Relaxed point defects in In4As3P (P-43m)

Each is one defect in a periodic cell, named by the atoms that it adds and removes. Nearby atoms may have rearranged, and its site needn't be the most stable one. Unless it was free, the lattice is the bulk crystal's, which may come from another functional.

One interstitial H atom (As12HIn16P4, net moment 0.9 μB), relaxed in r2SCAN+rVV10 with the lattice free:
33
Lattice="6.057 6.057 -6.0511 -6.057 6.0511 -6.057 -6.0511 6.057 6.057" pbc="T T T"
In -1.562 10.545 -10.493
As 0.035 9.079 -9.03
As -3.027 12.141 -9.03
In -1.474 7.563 -7.498
In -4.543 10.632 -7.498
As -3.021 9.085 -6.014
P -0.008 12.098 -6.026
In -4.591 7.515 -4.569
In 1.489 7.515 -4.568
In -4.591 13.596 -4.568
In -1.474 4.586 -4.52
In -7.52 10.632 -4.52
In -1.485 10.621 -4.522
As 0.035 3.054 -3.004
As -3.021 6.07 -2.999
As -6.037 9.085 -2.999
As 0.027 9.051 -3.032
As -9.052 12.141 -3.004
As -3.055 12.134 -3.032
In -1.562 1.59 -1.539
In -4.543 4.586 -1.452
In -7.52 7.563 -1.452
In -1.485 7.562 -1.462
In -10.516 10.545 -1.539
In -4.544 10.621 -1.462
H -1.155 10.951 -1.132
P -0.319 11.787 -0.296
P -0.008 6.057 0.014
P -6.049 12.098 0.014
As -3.027 3.054 0.058
As -9.052 9.079 0.058
As -3.055 9.051 0.05
In -4.591 7.515 1.512

One interstitial F atom (As24FIn32P8), relaxed in r2SCAN+rVV10 with the lattice free:
65
Lattice="12.0635 0 0 0 12.0727 0 0 0 12.0727" pbc="T T T"
F 2.985 0.009 0.002
P 6.077 0.009 0.002
P 11.957 0.009 0.002
As 9.017 3.046 0.002
As 2.985 3.113 0.002
P 6.023 6.045 0.002
P 12.01 6.045 0.002
As 2.985 8.977 0.002
As 9.017 9.044 0.002
In 1.553 1.398 1.391
In 4.417 10.692 1.391
In 7.511 1.5 1.493
In 10.566 4.542 1.505
In 4.526 4.592 1.495
In 1.444 7.498 1.495
In 7.467 7.549 1.505
In 10.522 10.591 1.493
As 9.017 0.009 3.039
As 0.019 2.982 2.975
As 5.999 3.025 3.018
As 2.985 6.045 3.043
As 9.017 6.045 3.015
As 5.951 9.109 2.975
As 12.035 9.065 3.018
As 2.985 0.009 3.106
In 10.566 1.512 4.535
In 1.432 4.546 4.539
In 4.538 7.545 4.539
In 7.467 10.578 4.535
In 4.526 1.502 4.585
In 7.486 4.56 4.553
In 10.547 7.53 4.553
In 1.444 10.588 4.585
P 6.023 0.009 6.038
P 12.01 0.009 6.038
As 9.017 3.023 6.038
As 2.985 3.051 6.038
P 6.003 6.045 6.038
P 12.031 6.045 6.038
As 2.985 9.04 6.038
As 9.017 9.068 6.038
In 1.444 1.502 7.491
In 7.467 1.512 7.541
In 4.538 4.546 7.537
In 10.547 4.56 7.523
In 1.432 7.545 7.537
In 7.486 7.53 7.523
In 4.526 10.588 7.491
In 10.566 10.578 7.541
As 2.985 0.009 8.97
As 9.017 0.009 9.037
As 2.985 6.045 9.032
As 5.951 2.982 9.101
As 12.035 3.025 9.058
As 9.017 6.045 9.06
As 0.019 9.109 9.101
As 5.999 9.065 9.058
In 10.522 1.5 10.583
In 7.467 4.542 10.571
In 1.444 4.592 10.581
In 4.526 7.498 10.581
In 10.566 7.549 10.571
In 7.511 10.591 10.583
In 4.417 1.398 10.685
In 1.553 10.692 10.685

One interstitial Li atom (As24In32LiP8), relaxed in r2SCAN+rVV10 with the lattice free:
65
Lattice="12.1011 -0.0014 0.0014 -0.0014 12.1011 0.0014 0.0014 0.0014 12.1011" pbc="T T T"
As 9.065 3.012 0.004
P 6.042 6.04 0.004
As 3.014 9.063 0.004
As 9.065 9.063 0.003
In 1.478 1.475 1.427
In 7.529 1.478 1.487
In 4.556 4.554 1.49
In 10.587 4.572 1.472
In 1.48 7.527 1.487
In 7.53 7.527 1.489
In 4.575 10.585 1.472
In 10.6 10.597 1.487
As 6.053 3.024 3.02
As 12.089 3.014 3.03
As 9.065 6.04 3.032
As 3.026 6.05 3.02
As 12.077 9.048 3.017
As 6.043 9.063 3.032
As 3.016 12.086 3.03
As 9.051 12.075 3.017
Li 1.505 1.503 4.541
In 4.619 1.475 4.569
In 10.523 1.482 4.562
In 1.478 4.617 4.569
In 7.529 4.557 4.566
In 4.559 7.527 4.566
In 10.596 7.527 4.569
In 1.484 10.521 4.562
In 7.529 10.593 4.569
P 0.014 0.011 6.033
As 3.018 3.015 6.059
As 9.052 3.029 6.07
P 6.048 6.045 6.052
P 12.083 6.053 6.066
As 3.031 9.05 6.07
As 9.071 9.069 6.054
P 6.055 12.08 6.066
In 10.601 4.558 7.548
In 7.535 7.533 7.548
In 4.561 10.599 7.548
In 10.603 10.601 7.546
In 1.486 1.483 7.624
In 7.531 1.477 7.552
In 4.576 4.574 7.561
In 1.479 7.528 7.552
As 6.044 3.013 9.082
As 12.079 3.029 9.097
As 3.015 6.042 9.082
As 9.067 6.043 9.082
As 6.045 9.064 9.082
As 12.095 9.069 9.078
As 3.031 12.076 9.097
As 9.071 12.093 9.078
In 4.561 1.479 10.618
In 10.597 1.477 10.618
In 1.482 4.558 10.618
In 7.531 4.557 10.618
In 4.559 7.529 10.618
In 10.601 7.533 10.614
In 1.479 10.595 10.618
In 7.535 10.599 10.614
As 3.027 3.025 12.095
P 12.097 6.045 12.101
P 6.048 12.095 12.101
P 12.083 12.08 12.094

One interstitial Na atom (As24In32NaP8), relaxed in r2SCAN+rVV10 with the lattice free:
65
Lattice="12.1122 0 0 0 12.1122 0 0 0 12.1122" pbc="T T T"
P 6.063 0.008 0.005
As 3.037 3.035 0.024
As 9.093 3.035 0.013
P 0.011 6.061 0.005
As 3.037 9.091 0.013
In 1.377 1.375 1.372
In 4.697 4.695 1.372
In 7.548 1.496 1.493
In 10.638 4.574 1.493
In 1.498 7.546 1.493
In 7.582 7.58 1.51
In 4.576 10.636 1.493
In 10.604 10.602 1.51
As 3.037 0.027 3.032
As 9.093 0.016 3.032
As 0.029 3.035 3.032
Na 3.037 3.035 3.032
As 6.045 3.035 3.032
As 3.037 6.043 3.032
As 9.093 6.053 3.032
As 0.018 9.091 3.032
As 6.056 9.091 3.032
In 10.638 1.496 4.571
In 7.548 4.574 4.571
In 4.576 7.546 4.571
In 10.604 7.58 4.553
In 1.498 10.636 4.571
In 7.582 10.602 4.553
In 4.697 1.375 4.692
In 1.377 4.695 4.692
As 3.037 3.035 6.04
P 0.011 0.008 6.058
As 9.093 3.035 6.051
P 6.063 6.061 6.058
P 12.046 6.138 6.135
As 3.037 9.091 6.051
As 9.093 9.091 6.071
P 6.14 12.044 6.135
In 1.498 1.496 7.543
In 4.576 4.574 7.543
In 7.55 7.548 7.545
In 10.636 10.634 7.545
In 7.582 1.513 7.577
In 10.604 4.556 7.577
In 1.516 7.58 7.577
In 4.559 10.602 7.577
As 3.037 0.016 9.088
As 0.018 3.035 9.088
As 6.056 3.035 9.088
As 3.037 6.053 9.088
As 9.093 6.074 9.088
As 6.077 9.091 9.088
As 12.11 9.091 9.088
As 9.093 12.107 9.088
In 4.576 1.496 10.633
In 10.604 1.513 10.599
In 1.498 4.574 10.633
In 7.582 4.556 10.599
In 10.636 7.548 10.631
In 4.559 7.58 10.599
In 1.516 10.602 10.599
In 7.55 10.634 10.631
P 6.14 6.138 12.041
P 12.046 12.044 12.041
As 9.093 9.091 12.104

One interstitial Ni atom (As24In32NiP8, net moment 0.2 μB), relaxed in r2SCAN+rVV10 with the lattice free:
65
Lattice="12.0864 0.0218 0.0202 0.0219 12.0864 0.0202 0.0202 0.0202 12.0768" pbc="T T T"
In 1.456 1.453 1.42
In 7.49 1.484 1.46
In 10.605 4.526 1.475
In 4.559 4.557 1.488
In 1.487 7.488 1.46
In 7.537 7.535 1.489
In 4.529 10.603 1.475
In 10.618 10.616 1.512
As 6.05 3.032 3.017
As 3.034 6.048 3.017
As 9.077 6.028 3.012
As 12.08 9.027 3.008
As 6.03 9.075 3.012
As 9.029 12.078 3.008
As 3.002 0.036 3.05
As 0.038 2.999 3.05
Ni 0.867 0.865 4.115
In 10.466 1.505 4.532
In 1.508 10.464 4.532
In 4.569 1.513 4.563
In 1.516 4.566 4.563
In 7.531 4.57 4.551
In 4.572 7.529 4.551
In 10.6 7.511 4.553
In 7.513 10.598 4.553
P 0.051 0.049 5.994
P 6.071 6.068 6.041
As 9.08 9.078 6.017
As 3.056 3.054 6.057
As 9.057 3.06 6.067
P 12.105 6.068 6.056
As 3.063 9.055 6.067
P 6.071 12.103 6.056
In 1.511 1.508 7.517
In 7.529 1.499 7.532
In 4.591 4.589 7.534
In 10.627 4.582 7.538
In 1.501 7.527 7.532
In 7.557 7.555 7.528
In 4.584 10.625 7.538
In 10.628 10.626 7.468
As 12.096 9.104 9.048
As 9.107 12.093 9.048
As 0.021 3.031 9.051
As 6.064 3.046 9.068
As 3.048 6.061 9.068
As 9.088 6.07 9.065
As 6.072 9.085 9.065
As 3.055 12.105 9.072
In 4.562 1.51 10.582
In 10.603 1.503 10.565
In 1.512 4.559 10.582
In 7.555 4.582 10.597
In 4.584 7.553 10.597
In 10.62 7.564 10.597
In 1.505 10.6 10.565
In 7.567 10.617 10.597
As 3.04 3.037 12.084
As 9.08 3.023 12.073
P 6.068 6.066 12.082
P 12.102 6.056 12.076
As 3.026 9.077 12.073
As 9.099 9.097 12.098
P 6.059 12.1 12.076
P 12.104 12.102 12.071
